Relaxed surfaces of Ti3Ta (Fm-3m)

Miller indices refer to the conventional cell with roughly a = 6.5 Å. A slab's termination, or an adsorbate's site, needn't be the most stable one. Unless it was free, the lattice is the bulk crystal's, which may come from another functional.

A (100) slab (3 Ta and 9 Ti atoms, net moment 1.7 μB), relaxed in RPBE with the first 6 atoms held:
12
Lattice="4.663 0 0 0 4.663 0 0 0 23.1431" pbc="T T F"
Ti 0 0 6.306
Ta 2.332 2.332 6.414
Ti 2.332 0 7.853
Ti 0 2.332 7.853
Ta 0 0 9.497
Ti 2.332 2.332 9.497
Ti 2.332 0 11.163
Ti 0 2.332 11.163
Ti 0 0 12.733
Ta 2.332 2.332 12.846
Ti 2.332 0 14.313
Ti 0 2.332 14.313

A (100) slab (3 Ta and 9 Ti atoms, net moment 1.3 μB), relaxed in RPBE with the first 6 atoms held:
12
Lattice="4.663 0 0 0 4.663 0 0 0 23.1431" pbc="T T F"
Ti 2.332 0 6.341
Ti 0 2.332 6.341
Ta 2.332 2.332 7.811
Ti 0 0 7.922
Ti 2.332 0 9.497
Ti 0 2.332 9.497
Ta 0 0 11.101
Ti 2.332 2.332 11.238
Ti 2.332 0 12.801
Ti 0 2.332 12.801
Ta 2.332 2.332 14.244
Ti 0 0 14.36

A (100) slab with O added as an adsorbate (1 O, 6 Ta and 18 Ti atoms, net moment 3.8 μB), relaxed in RPBE with the first 12 atoms held:
25
Lattice="4.663 4.663 0 -4.663 4.663 0 0 0 23.1431" pbc="T T F"
Ti 0 0 6.306
Ti 0 4.663 6.306
Ta -2.332 2.332 6.414
Ta 2.332 2.332 6.414
Ti 0 2.332 7.853
Ti -2.332 4.663 7.853
Ti 2.332 4.663 7.853
Ti 0 6.995 7.853
Ta 0 0 9.497
Ti -2.332 2.332 9.497
Ti 2.332 2.332 9.497
Ta 0 4.663 9.497
Ti 0 2.434 11.186
Ti -2.23 4.668 11.185
Ti 2.23 4.668 11.185
Ti 0 6.896 11.184
Ti 0 0.001 12.441
Ta -2.333 2.333 12.875
Ta 2.333 2.333 12.875
Ti 0 4.676 12.938
Ti 0 2.133 14.329
Ti -2.532 4.663 14.336
Ti 2.532 4.663 14.336
Ti 0 7.197 14.341
O 0 9.322 14.686

A (100) slab (6 Ta and 18 Ti atoms, net moment 4.1 μB), relaxed in RPBE with the first 12 atoms held:
24
Lattice="4.663 4.663 0 -4.663 4.663 0 0 0 23.1431" pbc="T T F"
Ti 0 0 6.306
Ti 0 4.663 6.306
Ta -2.332 2.332 6.414
Ta 2.332 2.332 6.414
Ti 0 2.332 7.853
Ti -2.332 4.663 7.853
Ti 2.332 4.663 7.853
Ti 0 6.995 7.853
Ta 0 0 9.497
Ti -2.332 2.332 9.497
Ti 2.332 2.332 9.497
Ta 0 4.663 9.497
Ti 0 2.342 11.161
Ti -2.322 4.664 11.161
Ti 2.322 4.664 11.161
Ti 0 6.986 11.161
Ti 0 0.002 12.706
Ti 0 4.664 12.747
Ta -2.331 2.332 12.842
Ta 2.331 2.332 12.842
Ti 0 2.323 14.309
Ti -2.341 4.664 14.308
Ti 2.341 4.664 14.308
Ti 0 7.006 14.308
